Relaxed point defects in Zn2Ti3O8 (P63mc)

Each is one defect in a periodic cell, named by the atoms that it adds and removes. Nearby atoms may have rearranged, and its site needn't be the most stable one. Unless it was free, the lattice is the bulk crystal's, which may come from another functional.

N in place of one O atom (NO127Ti48Zn32, charge -1), loosely relaxed in r2SCAN:
208
Lattice="0 -10.2472 -9.3368 0 -10.2472 9.3368 -11.8325 0 -9.3368" pbc="T T T"
O -10.398 -11.075 -16.119
Zn -11.81 -6.849 -15.036
Zn -8.897 -8.524 -14.007
N -10.529 -7.587 -13.553
O -10.204 -12.723 -13.529
O -8.878 -10.428 -13.528
O -5.93 -10.238 -13.397
Ti -11.773 -8.539 -12.463
Ti -10.333 -6.026 -12.472
Ti -8.886 -13.696 -12.386
Ti -10.415 -11.078 -12.375
Ti -7.38 -11.067 -12.39
Ti -5.932 -8.569 -12.387
O -5.93 -11.903 -11.451
O -10.325 -14.535 -11.445
O -10.406 -9.437 -11.434
O -7.37 -9.409 -11.446
O -4.489 -9.409 -11.447
O -8.866 -6.767 -11.435
O -10.328 -4.252 -11.445
O -8.88 -11.959 -11.345
Zn -5.933 -13.65 -10.393
Zn -8.893 -8.528 -10.403
Zn -8.876 -11.951 -9.348
Zn -2.963 -11.958 -9.343
Zn -5.919 -6.832 -9.344
O -10.202 -18.022 -8.867
O -5.921 -15.189 -8.856
O -10.515 -12.891 -8.863
O -7.244 -12.895 -8.858
O -4.6 -12.896 -8.854
O -8.881 -10.065 -8.856
O -2.97 -10.068 -8.86
O -10.205 -7.773 -8.86
O -7.556 -7.773 -8.857
O -4.287 -7.772 -8.853
O -5.92 -4.945 -8.851
O -10.511 -2.65 -8.854
O -8.873 -15.365 -8.738
O -0.006 -10.252 -8.738
O -5.923 -10.245 -8.726
O -8.88 -5.12 -8.726
Ti -10.395 -19.661 -7.721
Ti -8.879 -17.035 -7.724
Ti -10.32 -14.534 -7.728
Ti -7.436 -14.536 -7.716
Ti -4.408 -14.536 -7.712
Ti -5.922 -11.91 -7.71
Ti -0.004 -11.912 -7.721
Ti -10.397 -9.412 -7.717
Ti -7.367 -9.413 -7.719
Ti -4.479 -9.412 -7.713
Ti -1.45 -9.418 -7.725
Ti -8.881 -6.787 -7.72
Ti -2.956 -6.792 -7.704
Ti -10.325 -4.289 -7.716
Ti -7.437 -4.29 -7.712
O -10.319 -16.196 -6.802
O -7.442 -16.202 -6.783
O -4.406 -16.202 -6.781
O -8.88 -13.707 -6.786
O -2.964 -13.705 -6.78
O -10.398 -11.077 -6.782
O -7.365 -11.077 -6.78
O -4.481 -11.078 -6.778
O -1.447 -11.079 -6.786
O -5.924 -8.583 -6.779
O -0.01 -8.586 -6.801
O -10.319 -5.954 -6.778
O -7.44 -5.955 -6.779
O -4.4 -5.956 -6.774
O -8.879 -3.459 -6.778
O -8.874 -18.788 -6.694
O -5.925 -13.66 -6.675
O -8.883 -8.535 -6.68
O -2.965 -8.543 -6.676
O -5.921 -3.415 -6.677
Zn -5.924 -17.08 -5.714
Zn -8.88 -11.96 -5.713
Zn -2.96 -11.958 -5.71
Zn -5.922 -6.832 -5.716
Zn -8.882 -1.707 -5.716
Zn -5.946 -13.656 -4.66
Zn -0.019 -13.646 -4.668
Zn -8.885 -8.526 -4.673
Zn -2.99 -8.544 -4.66
Zn -5.919 -3.408 -4.668
O -7.241 -17.838 -4.189
O -4.6 -17.838 -4.191
O -5.918 -15.546 -4.191
O -0.011 -15.541 -4.19
O -10.21 -12.697 -4.196
O -7.568 -12.698 -4.191
O -4.305 -12.718 -4.186
O -1.659 -12.721 -4.191
O -8.893 -10.41 -4.189
O -2.984 -10.432 -4.196
O -10.522 -7.588 -4.193
O -7.253 -7.588 -4.192
O -4.615 -7.587 -4.186
O -1.391 -7.572 -4.174
O -5.934 -5.297 -4.19
O -0.053 -5.257 -4.173
O -7.557 -2.471 -4.19
O -4.292 -2.458 -4.19
O -8.865 -15.356 -4.061
O -2.968 -15.365 -4.061
O -0.009 -10.265 -4.062
O -5.931 -10.241 -4.059
O -8.888 -5.117 -4.062
O -2.98 -5.112 -4.052
Ti -4.419 -16.188 -3.05
Ti -2.96 -13.689 -3.057
Ti -10.403 -11.074 -3.05
Ti -7.379 -11.089 -3.058
Ti -1.523 -5.959 -3.052
Ti -10.332 -5.946 -3.05
Ti -7.452 -16.191 -3.032
Ti -1.532 -16.195 -3.048
Ti -8.928 -13.72 -3.01
Ti -4.49 -11.078 -3.047
Ti -1.463 -11.027 -3.015
Ti -5.935 -8.581 -3.041
Ti -7.444 -5.949 -3.05
Ti -4.413 -5.95 -3.038
Ti -2.967 -3.456 -3.033
Ti -4.491 -0.826 -3.048
O -2.967 -17.029 -2.116
O -7.442 -14.528 -2.103
O -4.407 -14.536 -2.11
O -1.53 -14.536 -2.109
O -5.935 -11.905 -2.11
O -0.017 -11.913 -2.108
O -10.409 -9.405 -2.112
O -7.373 -9.411 -2.114
O -4.496 -9.414 -2.107
O -1.486 -9.427 -2.11
O -8.89 -6.782 -2.116
O -2.99 -6.767 -2.093
O -7.448 -4.29 -2.109
O -4.424 -4.279 -2.109
O -1.552 -4.279 -2.091
O -5.918 -17.075 -2.005
O -0.011 -17.072 -2.01
O -2.982 -11.957 -2.005
O -8.892 -11.937 -2.007
O -5.938 -6.826 -2.007
O -0.015 -6.827 -2.016
O -2.974 -1.695 -2.006
Zn -2.976 -18.774 -1.058
Zn -5.922 -13.658 -1.059
Zn -0.013 -13.654 -1.058
Zn -8.882 -8.533 -1.063
Zn -2.96 -8.533 -1.064
Zn -0.005 -3.418 -1.066
Zn -0.005 -17.079 -0.008
Zn -8.875 -11.957 -0.01
Zn -2.962 -11.958 -0.008
Zn -5.916 -6.83 -0.009
Zn -0.002 -6.83 -0.027
O -1.645 -18.02 0.475
O -0.008 -15.188 0.474
O -7.243 -12.899 0.479
O -4.597 -12.9 0.483
O -1.331 -12.899 0.483
O -8.88 -10.068 0.474
O -2.964 -10.07 0.486
O -7.554 -7.773 0.471
O -4.286 -7.775 0.478
O -1.638 -7.771 0.482
O -0.006 -4.946 0.485
O -1.328 -2.652 0.477
O -2.959 -15.373 0.615
O -5.919 -10.248 0.607
O -0.008 -10.244 0.609
O -2.966 -5.12 0.61
Ti -4.404 -14.54 1.621
Ti -1.515 -14.541 1.63
Ti -5.921 -11.912 1.621
Ti -0.007 -11.91 1.62
Ti -7.368 -9.413 1.615
Ti -4.479 -9.414 1.62
Ti -1.45 -9.412 1.618
Ti -2.963 -6.787 1.618
Ti -1.52 -4.289 1.62
O -1.507 -16.21 2.561
O -2.961 -13.71 2.561
O -7.364 -11.078 2.553
O -4.483 -11.078 2.559
O -1.446 -11.077 2.56
O -5.924 -8.582 2.552
O -0.006 -8.584 2.559
O -1.526 -5.953 2.559
O -0.002 -13.658 2.656
O -2.965 -8.536 2.658
O -0.007 -3.413 2.659
Zn -2.965 -11.957 3.621
Zn -0.006 -6.831 3.615
Zn -0.011 -13.635 4.666
Zn -2.965 -8.529 4.665
O -2.97 -10.416 5.148
O -1.332 -7.587 5.142
O -1.651 -12.707 5.151
O -0.017 -10.235 5.277
Ti -1.459 -11.071 6.292
Ti -0.013 -8.573 6.29
O -0.016 -11.898 7.225
O -1.454 -9.404 7.228

In in place of one Ti atom (InO48Ti17Zn12, charge -1), loosely relaxed in r2SCAN:
78
Lattice="-8.8744 -5.1236 0 0 -10.2472 0 -5.9162 0 9.3368" pbc="T T T"
Zn -2.935 -1.72 0.018
O -7.247 -12.91 0.506
O -8.871 -10.085 0.497
O -2.958 -10.075 0.483
O -7.54 -7.781 0.495
O -4.286 -7.77 0.507
O -1.634 -7.781 0.482
O -5.913 -4.949 0.475
O -4.587 -2.654 0.478
O -1.303 -2.669 0.49
O -5.913 -10.254 0.611
O -8.868 -5.134 0.611
O -2.948 -5.135 0.609
Ti -5.908 -11.92 1.621
Ti -7.354 -9.426 1.627
Ti -4.469 -9.415 1.623
Ti -1.438 -9.422 1.618
Ti -8.861 -6.798 1.631
Ti -2.958 -6.796 1.633
Ti -7.425 -4.293 1.628
Ti -4.392 -4.296 1.609
Ti -1.505 -4.305 1.636
O -2.953 -3.461 2.545
O -8.87 -13.719 2.555
O -10.392 -11.087 2.571
O -7.344 -11.092 2.557
O -4.467 -11.086 2.554
O -5.914 -8.597 2.566
O -10.311 -5.963 2.553
O -7.423 -5.965 2.561
O -4.394 -5.953 2.556
O -8.869 -8.547 2.662
O -2.956 -8.55 2.656
O -5.904 -3.429 2.656
Zn -8.859 -11.965 3.642
Zn -5.911 -6.836 3.635
Zn -2.958 -1.709 3.632
Zn -8.896 -8.536 4.676
Zn -2.969 -8.523 4.672
Zn -5.886 -3.435 4.666
O -10.148 -12.824 5.081
O -8.757 -10.414 5.087
O -10.52 -7.567 5.124
O -4.621 -7.601 5.126
O -11.832 -5.283 5.149
O -5.969 -5.314 5.132
O -4.299 -2.421 5.13
O -12 -10.152 5.232
O -7.258 -7.606 5.153
O -7.514 -2.491 5.153
O -5.9 -10.238 5.271
O -8.872 -5.143 5.272
In -10.36 -11.103 6.329
Ti -7.326 -11.089 6.291
Ti -11.863 -8.582 6.294
Ti -5.915 -8.585 6.286
Ti -7.445 -5.985 6.289
Ti -10.325 -5.948 6.287
Ti -4.426 -5.925 6.304
Ti -8.836 -3.485 6.286
Ti -4.465 -0.819 6.29
O -13.372 -14.527 7.241
O -13.323 -9.384 7.243
O -7.361 -9.426 7.23
O -8.9 -6.775 7.239
O -10.305 -4.278 7.226
O -7.421 -4.328 7.239
O -5.879 -1.659 7.239
O -12.028 -11.952 7.3
O -10.453 -9.23 7.298
O -11.846 -6.777 7.33
O -5.967 -6.846 7.332
O -8.719 -12.042 7.387
Zn -11.839 -13.68 8.273
Zn -8.868 -8.524 8.276
Zn -5.938 -3.405 8.291
Zn -11.828 -6.84 9.316
Zn -5.908 -6.841 9.318

In in place of one Ti atom (InO48Ti17Zn12, charge +1), relaxed in r2SCAN:
78
Lattice="-8.8744 -5.1236 0 0 -10.2472 0 -5.9162 0 9.3368" pbc="T T T"
Zn -2.951 -1.768 0.071
O -4.266 -7.813 0.433
O -7.261 -12.942 0.545
O -8.857 -10.098 0.488
O -2.957 -10.105 0.46
O -7.526 -7.813 0.486
O -1.605 -7.788 0.499
O -5.9 -4.988 0.476
O -4.604 -2.685 0.501
O -1.3 -2.703 0.483
O -5.925 -10.289 0.61
O -8.845 -5.171 0.588
O -2.946 -5.156 0.613
Ti -5.933 -11.948 1.627
Ti -1.43 -9.468 1.581
Ti -7.339 -9.443 1.644
Ti -4.468 -9.445 1.598
Ti -8.843 -6.82 1.58
Ti -2.948 -6.82 1.627
Ti -7.404 -4.353 1.638
Ti -4.38 -4.32 1.639
Ti -1.501 -4.332 1.612
O -4.478 -11.101 2.549
O -10.297 -5.992 2.52
O -8.865 -13.809 2.56
O -10.377 -11.112 2.576
O -7.365 -11.102 2.598
O -5.892 -8.609 2.554
O -2.957 -8.579 2.621
O -7.421 -6.016 2.568
O -4.383 -5.993 2.555
O -2.944 -3.484 2.555
O -8.86 -8.579 2.655
O -5.915 -3.46 2.673
Zn -8.882 -12.091 3.52
Zn -2.954 -1.671 3.534
Zn -5.879 -6.842 3.623
Zn -2.996 -8.526 4.595
Zn -8.9 -8.299 4.559
Zn -6.027 -3.373 4.648
O -10.142 -12.826 4.985
O -10.565 -7.483 5.061
O -11.887 -5.278 5.126
O -4.349 -2.47 5.099
O -7.596 -12.539 5.16
O -11.973 -10.217 5.247
O -7.227 -7.583 5.157
O -4.598 -7.573 5.16
O -5.961 -5.257 5.167
O -5.976 -10.241 5.334
O -8.87 -5.125 5.258
O -9.123 -9.889 5.714
Ti -11.92 -8.545 6.035
Ti -8.797 -3.483 6.244
Ti -5.892 -8.562 6.283
Ti -7.457 -5.981 6.287
Ti -10.352 -5.907 6.305
Ti -4.451 -0.766 6.263
In -10.544 -11.394 6.414
Ti -4.498 -5.871 6.355
Ti -7.302 -11.07 6.559
O -9.981 -9.357 6.88
O -13.336 -14.553 7.226
O -13.187 -9.324 7.247
O -8.925 -6.747 7.229
O -7.394 -4.276 7.194
O -10.326 -4.209 7.165
O -11.83 -6.827 7.272
O -6 -6.809 7.339
O -5.877 -1.659 7.306
O -8.772 -12.046 7.416
O -7.22 -9.386 7.391
O -12.189 -11.956 7.452
Zn -11.857 -13.727 8.344
Zn -8.775 -8.466 8.321
Zn -5.879 -3.452 8.313
Zn -14.762 -11.978 9.327
Zn -11.822 -6.871 9.278

In in place of one Ti atom (InO48Ti17Zn12, atomic moments summing to 0.9 μB), loosely relaxed in r2SCAN:
78
Lattice="-8.8744 -5.1236 0 0 -10.2472 0 -5.9162 0 9.3368" pbc="T T T"
Zn -2.934 -1.722 0.022
O -7.247 -12.908 0.51
O -8.87 -10.078 0.496
O -2.954 -10.072 0.48
O -7.534 -7.78 0.498
O -4.286 -7.771 0.507
O -1.635 -7.78 0.482
O -5.912 -4.939 0.47
O -4.591 -2.651 0.475
O -1.292 -2.664 0.484
O -5.912 -10.253 0.616
O -8.861 -5.127 0.616
O -2.947 -5.133 0.61
Ti -5.902 -11.918 1.629
Ti -7.352 -9.419 1.627
Ti -4.469 -9.412 1.622
Ti -1.437 -9.421 1.614
Ti -8.856 -6.792 1.633
Ti -2.96 -6.793 1.629
Ti -7.426 -4.284 1.635
Ti -4.386 -4.295 1.612
Ti -1.504 -4.309 1.641
O -2.949 -3.454 2.542
O -8.87 -13.709 2.564
O -10.391 -11.086 2.573
O -7.356 -11.095 2.557
O -4.462 -11.088 2.556
O -5.912 -8.595 2.571
O -10.309 -5.962 2.551
O -7.413 -5.963 2.566
O -4.4 -5.954 2.556
O -8.866 -8.544 2.66
O -2.956 -8.549 2.653
O -5.901 -3.426 2.656
Zn -8.855 -11.961 3.64
Zn -5.912 -6.836 3.635
Zn -2.955 -1.706 3.624
Zn -8.895 -8.543 4.662
Zn -2.974 -8.521 4.653
Zn -5.887 -3.439 4.658
O -10.149 -12.821 5.066
O -8.763 -10.428 5.075
O -10.52 -7.572 5.116
O -7.252 -7.616 5.142
O -4.623 -7.598 5.122
O -11.829 -5.283 5.139
O -5.969 -5.319 5.134
O -4.299 -2.424 5.129
O -12.005 -10.155 5.243
O -7.517 -2.494 5.153
O -5.902 -10.244 5.282
O -8.869 -5.143 5.278
In -10.368 -11.112 6.342
Ti -7.318 -11.111 6.301
Ti -11.865 -8.572 6.283
Ti -5.925 -8.59 6.304
Ti -7.449 -5.99 6.3
Ti -10.33 -5.943 6.283
Ti -4.445 -5.91 6.311
Ti -8.827 -3.486 6.293
Ti -4.456 -0.819 6.286
O -13.369 -14.528 7.236
O -7.374 -9.432 7.221
O -8.902 -6.781 7.235
O -10.311 -4.269 7.215
O -7.416 -4.333 7.24
O -5.875 -1.667 7.237
O -12.045 -11.972 7.289
O -13.321 -9.379 7.253
O -10.443 -9.231 7.286
O -11.843 -6.778 7.327
O -5.973 -6.85 7.335
O -8.722 -12.047 7.387
Zn -11.85 -13.684 8.292
Zn -8.872 -8.525 8.285
Zn -5.936 -3.404 8.306
Zn -11.826 -6.833 9.316
Zn -5.908 -6.837 9.325

Sc in place of one Ti atom (O128ScTi47Zn32, charge -1), relaxed in r2SCAN:
208
Lattice="0 -10.2472 -9.3368 0 -10.2472 9.3368 -11.8325 0 -9.3368" pbc="T T T"
O -10.389 -11.076 -16.117
O -11.825 -8.578 -16.124
Zn -11.823 -6.835 -15.043
Zn -8.846 -8.55 -14.015
O -11.73 -5.293 -13.561
O -10.196 -12.724 -13.527
O -8.873 -10.435 -13.531
O -10.474 -7.613 -13.527
O -11.826 -10.272 -13.392
O -5.927 -10.231 -13.396
Ti -8.875 -13.707 -12.382
Ti -10.393 -11.088 -12.375
Ti -7.361 -11.075 -12.384
Ti -11.814 -8.583 -12.397
Ti -5.92 -8.576 -12.379
Ti -10.309 -5.964 -12.397
O -10.322 -14.536 -11.441
O -5.925 -11.894 -11.44
O -10.371 -9.444 -11.445
O -7.362 -9.41 -11.445
O -4.485 -9.396 -11.447
O -8.838 -6.788 -11.448
O -10.31 -4.298 -11.439
O -8.873 -11.962 -11.341
O -11.735 -6.885 -11.327
Zn -5.939 -13.645 -10.385
Zn -8.877 -8.534 -10.395
Zn -11.83 -17.079 -9.343
Zn -8.874 -11.957 -9.342
Zn -2.957 -11.951 -9.349
Zn -11.819 -6.835 -9.343
Zn -5.914 -6.831 -9.343
O -10.195 -18.022 -8.863
O -10.51 -12.898 -8.852
O -7.24 -12.896 -8.851
O -10.189 -7.779 -8.851
O -7.549 -7.774 -8.853
O -4.281 -7.773 -8.855
O -5.917 -4.943 -8.854
O -10.514 -2.65 -8.859
O -5.92 -15.19 -8.845
O -4.592 -12.891 -8.845
O -8.873 -10.07 -8.85
O -2.957 -10.064 -8.849
O -8.874 -15.365 -8.725
O -11.831 -10.246 -8.726
O -5.916 -10.246 -8.722
O -0.003 -10.247 -8.725
O -8.875 -5.122 -8.726
Ti -10.388 -19.661 -7.717
Ti -8.873 -17.035 -7.72
Ti -10.321 -14.538 -7.708
Ti -7.431 -14.538 -7.708
Ti -4.403 -14.534 -7.712
Ti -5.913 -11.91 -7.707
Ti -0.003 -11.91 -7.71
Ti -10.388 -9.414 -7.712
Ti -7.359 -9.413 -7.712
Ti -4.472 -9.409 -7.709
Ti -1.443 -9.408 -7.709
Ti -8.873 -6.789 -7.712
Ti -2.958 -6.786 -7.709
Ti -10.321 -4.291 -7.72
Ti -7.431 -4.289 -7.711
O -10.314 -16.207 -6.787
O -7.436 -16.203 -6.777
O -4.397 -16.197 -6.773
O -8.877 -13.708 -6.773
O -2.96 -13.707 -6.77
O -10.395 -11.079 -6.774
O -7.357 -11.077 -6.774
O -4.476 -11.074 -6.77
O -1.437 -11.07 -6.767
O -5.918 -8.58 -6.778
O -10.316 -5.953 -6.779
O -7.433 -5.954 -6.779
O -4.4 -5.952 -6.781
O -8.877 -3.458 -6.782
O -8.872 -18.786 -6.682
O -5.918 -13.659 -6.671
O -8.875 -8.538 -6.673
O -2.961 -8.535 -6.674
O -11.831 -3.414 -6.674
O -5.917 -3.414 -6.677
Zn -5.913 -17.076 -5.717
Zn -8.876 -11.957 -5.713
Zn -2.955 -11.953 -5.713
Zn -5.915 -6.829 -5.709
Zn -8.873 -1.711 -5.715
Zn -5.921 -13.653 -4.665
Zn -0.002 -13.655 -4.668
Zn -8.889 -8.535 -4.667
Zn -2.966 -8.527 -4.659
Zn -5.91 -3.415 -4.666
O -7.229 -17.831 -4.195
O -4.592 -17.832 -4.19
O -5.906 -15.54 -4.187
O -0.009 -15.543 -4.188
O -10.204 -12.712 -4.181
O -7.559 -12.715 -4.189
O -4.284 -12.717 -4.187
O -1.638 -12.716 -4.187
O -8.882 -10.424 -4.189
O -2.964 -10.424 -4.18
O -1.278 -7.685 -4.226
O -10.521 -7.588 -4.193
O -7.26 -7.602 -4.188
O -4.62 -7.6 -4.202
O -5.966 -5.302 -4.196
O -7.55 -2.473 -4.184
O -4.305 -2.426 -4.195
O -8.849 -15.359 -4.057
O -2.959 -15.362 -4.057
O -5.925 -10.247 -4.059
O -8.892 -5.12 -4.059
O -3.06 -5.061 -4.055
Ti -5.918 -8.569 -3.052
Ti -7.435 -5.957 -3.053
Ti -4.477 -0.829 -3.052
Ti -7.429 -16.193 -3.039
Ti -4.403 -16.197 -3.047
Ti -1.519 -16.197 -3.045
Ti -8.882 -13.706 -3.039
Ti -2.959 -13.698 -3.044
Ti -10.401 -11.075 -3.047
Ti -7.366 -11.075 -3.045
Ti -4.482 -11.074 -3.047
Ti -1.444 -11.068 -3.038
Ti -10.323 -5.951 -3.044
Sc -1.5 -5.967 -3.032
Ti -4.408 -5.933 -3.021
Ti -2.979 -3.462 -3.02
O -2.959 -17.029 -2.11
O -7.433 -14.527 -2.101
O -4.398 -14.534 -2.105
O -1.522 -14.535 -2.105
O -5.923 -11.91 -2.112
O -0.007 -11.916 -2.103
O -10.397 -9.409 -2.11
O -7.366 -9.419 -2.112
O -4.494 -9.423 -2.104
O -1.431 -9.416 -2.103
O -8.897 -6.788 -2.114
O -3.106 -6.818 -2.073
O -7.451 -4.296 -2.1
O -4.444 -4.265 -2.085
O -1.564 -4.15 -2.07
O -5.908 -17.07 -2.005
O -0.009 -17.073 -2.006
O -2.964 -11.954 -2.005
O -8.881 -11.95 -2.006
O -5.967 -6.84 -2.005
O -2.978 -1.658 -2.003
Zn -2.962 -18.781 -1.056
Zn -5.916 -13.657 -1.053
Zn -8.874 -8.534 -1.061
Zn -2.973 -8.534 -1.061
Zn -0.009 -3.4 -1.059
Zn -0.001 -13.66 -1.05
Zn -8.874 -11.958 -0.008
Zn -2.957 -11.952 -0.006
Zn -5.913 -6.826 -0.014
O -1.635 -18.017 0.484
O -0.003 -15.191 0.486
O -7.24 -12.897 0.482
O -4.593 -12.896 0.48
O -1.325 -12.898 0.482
O -8.874 -10.069 0.478
O -2.96 -10.061 0.476
O -7.549 -7.773 0.479
O -4.291 -7.772 0.498
O -1.633 -7.766 0.48
O -0.005 -4.946 0.484
O -1.329 -2.64 0.5
O -2.957 -15.369 0.611
O -5.915 -10.245 0.611
O -2.96 -5.118 0.614
Ti -4.401 -14.537 1.623
Ti -1.516 -14.536 1.631
Ti -5.914 -11.911 1.626
Ti -0.004 -11.912 1.626
Ti -7.36 -9.412 1.617
Ti -4.474 -9.409 1.628
Ti -1.443 -9.409 1.614
Ti -2.959 -6.785 1.62
Ti -1.516 -4.286 1.626
O -1.522 -16.199 2.568
O -2.961 -13.705 2.556
O -7.357 -11.078 2.556
O -4.474 -11.078 2.557
O -1.446 -11.073 2.553
O -5.92 -8.586 2.563
O -0.001 -8.582 2.556
O -1.521 -5.951 2.563
O -0.003 -13.658 2.662
O -2.956 -8.535 2.659
Zn -2.96 -11.956 3.628
Zn -0.001 -6.83 3.618
Zn -0.013 -13.655 4.68
Zn -2.96 -8.523 4.664
O -1.645 -12.69 5.135
O -2.963 -10.403 5.149
O -1.327 -7.586 5.147
O -0.007 -10.236 5.278
Ti -1.458 -11.081 6.286
Ti -0.008 -8.579 6.293
O -0.005 -11.891 7.23
O -1.444 -9.404 7.227

Sc in place of one Ti atom (O128ScTi47Zn32, charge +1), loosely relaxed in r2SCAN:
208
Lattice="0 -10.2472 -9.3368 0 -10.2472 9.3368 -11.8325 0 -9.3368" pbc="T T T"
O -10.41 -11.075 -16.122
Zn -8.937 -8.475 -14.003
O -10.214 -12.698 -13.524
O -8.889 -10.383 -13.538
O -10.547 -7.409 -13.509
O -11.822 -10.24 -13.408
O -5.925 -10.208 -13.391
Ti -8.881 -13.693 -12.362
Ti -10.398 -11.099 -12.394
Ti -7.378 -11.051 -12.407
Ti -11.774 -8.594 -12.4
Ti -5.966 -8.536 -12.391
Ti -10.265 -5.953 -12.12
O -5.934 -11.885 -11.466
O -10.352 -9.392 -11.483
O -10.341 -14.509 -11.442
O -7.374 -9.395 -11.447
O -4.515 -9.381 -11.426
O -8.887 -11.933 -11.348
O -11.773 -6.901 -11.282
O -8.844 -6.756 -11.35
O -10.192 -4.26 -11.287
Zn -5.937 -13.624 -10.39
Zn -8.862 -8.563 -10.347
Zn -11.735 -3.327 -10.345
Zn -2.963 -11.962 -9.378
Zn -8.871 -11.939 -9.344
Zn -11.831 -6.841 -9.278
Zn -5.919 -6.815 -9.347
O -10.216 -18.004 -8.851
O -5.929 -15.177 -8.853
O -10.512 -12.886 -8.864
O -7.248 -12.887 -8.856
O -4.602 -12.88 -8.86
O -2.973 -10.067 -8.883
O -4.282 -7.754 -8.856
O -11.831 -4.939 -8.853
O -5.914 -4.931 -8.854
O -0.008 -10.262 -8.753
O -8.878 -10.059 -8.839
O -10.187 -7.769 -8.835
O -7.546 -7.764 -8.838
O -10.494 -2.634 -8.836
O -8.895 -15.366 -8.712
O -11.828 -10.217 -8.736
O -5.928 -10.231 -8.726
O -8.875 -5.118 -8.715
Ti -10.395 -19.672 -7.753
Ti -11.831 -11.883 -7.767
Ti -1.462 -9.427 -7.765
Ti -8.899 -17.028 -7.695
Ti -10.324 -14.524 -7.715
Ti -7.44 -14.525 -7.71
Ti -4.406 -14.515 -7.728
Ti -5.92 -11.899 -7.718
Ti -0.011 -11.913 -7.705
Ti -10.386 -9.398 -7.688
Ti -7.356 -9.401 -7.694
Ti -4.483 -9.403 -7.721
Ti -8.864 -6.778 -7.698
Ti -2.961 -6.779 -7.702
Ti -10.315 -4.288 -7.695
Ti -7.432 -4.283 -7.717
O -7.452 -16.189 -6.766
O -4.403 -16.173 -6.776
O -8.885 -13.691 -6.776
O -2.957 -13.692 -6.797
O -10.405 -11.074 -6.776
O -7.354 -11.067 -6.768
O -4.48 -11.064 -6.784
O -1.459 -11.082 -6.804
O -5.91 -8.573 -6.77
O -0.012 -8.627 -6.806
O -10.314 -5.945 -6.763
O -7.425 -5.942 -6.767
O -4.397 -5.941 -6.771
O -8.873 -3.453 -6.772
O -8.91 -18.776 -6.666
O -10.353 -16.184 -6.749
O -5.923 -13.649 -6.682
O -8.874 -8.529 -6.662
O -2.961 -8.537 -6.695
O -5.921 -3.401 -6.682
Zn -0.01 -6.946 -5.803
Zn -5.92 -17.06 -5.736
Zn -8.863 -11.933 -5.722
Zn -2.966 -11.949 -5.731
Zn -5.908 -6.815 -5.701
Zn -8.892 -1.686 -5.728
Zn -5.924 -13.623 -4.683
Zn -0.017 -13.637 -4.679
Zn -8.897 -8.513 -4.665
Zn -3.002 -8.526 -4.7
Zn -6.001 -3.414 -4.699
O -1.278 -7.655 -4.294
O -7.285 -17.807 -4.177
O -4.624 -17.813 -4.191
O -5.935 -15.522 -4.204
O -0.027 -15.523 -4.193
O -10.18 -12.686 -4.175
O -7.556 -12.694 -4.186
O -4.287 -12.701 -4.197
O -1.642 -12.687 -4.192
O -8.892 -10.398 -4.184
O -2.973 -10.406 -4.192
O -10.536 -7.572 -4.189
O -7.268 -7.573 -4.184
O -4.622 -7.567 -4.174
O -5.979 -5.274 -4.16
O -4.341 -2.463 -4.236
O -7.588 -2.442 -4.195
O -2.974 -15.345 -4.062
O -5.934 -10.22 -4.058
O -8.916 -5.098 -4.052
O -8.943 -15.36 -3.993
O -3.089 -5.116 -4.043
O -0.283 -4.751 -3.615
Ti -3.072 -3.413 -3.281
Ti -1.529 -16.175 -3.052
Ti -7.41 -16.139 -3.092
Ti -2.97 -13.675 -3.05
Ti -4.493 -11.062 -3.054
Ti -1.464 -11.044 -3.06
Ti -4.401 -16.183 -3.041
Ti -8.87 -13.667 -3.042
Ti -10.394 -11.028 -3.038
Ti -7.374 -11.046 -3.033
Ti -5.922 -8.555 -3.048
Sc -1.652 -6.206 -2.972
Ti -7.485 -5.96 -3.044
Ti -10.357 -5.924 -3.042
Ti -4.503 -5.883 -2.958
Ti -4.486 -0.759 -3.006
O -1.114 -4.249 -2.454
O -2.978 -17.011 -2.114
O -7.4 -14.506 -2.139
O -4.406 -14.517 -2.115
O -1.535 -14.516 -2.113
O -5.928 -11.89 -2.115
O -0.021 -11.872 -2.104
O -10.418 -9.382 -2.104
O -7.378 -9.394 -2.106
O -4.509 -9.417 -2.103
O -1.438 -9.35 -2.15
O -8.931 -6.769 -2.104
O -7.459 -4.274 -2.1
O -4.361 -4.191 -2.088
O -2.97 -1.726 -2.05
O -0.032 -17.054 -2.01
O -5.935 -17.042 -2.017
O -8.887 -11.916 -2.001
O -2.963 -11.925 -2.014
O -6.012 -6.815 -1.986
O -3.231 -6.806 -1.965
Zn -0.024 -13.64 -1.057
Zn -2.979 -18.75 -1.049
Zn -5.911 -13.642 -1.05
Zn -3.007 -8.575 -1.025
Zn -8.889 -8.514 -1.048
Zn -0.007 -17.054 -0.014
Zn -8.864 -11.943 -0.006
Zn -2.963 -11.938 -0.012
Zn -5.946 -6.821 0.016
O -1.32 -2.662 0.432
O -1.639 -18.005 0.48
O -0.01 -15.172 0.488
O -7.239 -12.891 0.475
O -4.594 -12.884 0.48
O -1.331 -12.887 0.474
O -8.879 -10.056 0.477
O -2.971 -10.052 0.482
O -7.579 -7.761 0.507
O -4.321 -7.763 0.521
O -1.657 -7.76 0.477
O -2.954 -15.361 0.621
O -5.934 -10.222 0.62
O -2.963 -5.112 0.596
Ti -4.405 -14.524 1.627
Ti -1.523 -14.527 1.625
Ti -5.929 -11.898 1.609
Ti -7.375 -9.4 1.646
Ti -4.493 -9.393 1.637
Ti -1.447 -9.385 1.622
Ti -2.98 -6.775 1.623
Ti -1.519 -4.289 1.613
O -1.433 -11.056 2.536
O -1.509 -16.186 2.589
O -2.96 -13.686 2.56
O -7.37 -11.075 2.556
O -4.493 -11.064 2.561
O -5.938 -8.578 2.586
O -0.008 -8.564 2.562
O -1.528 -5.944 2.553
O -0.006 -13.64 2.655
O -2.966 -8.526 2.664
O -0.012 -3.407 2.657
Zn -2.965 -11.874 3.555
Zn -0.014 -6.809 3.617
Zn -0.015 -13.395 4.573
Zn -2.985 -8.503 4.661
O -1.703 -12.622 5.073
O -1.348 -7.568 5.145
O -3.007 -10.385 5.162
O -0.015 -10.215 5.278
Ti -1.472 -11.046 6.31
Ti -0.025 -8.551 6.273
O -0.015 -11.881 7.21
O -1.473 -9.389 7.223
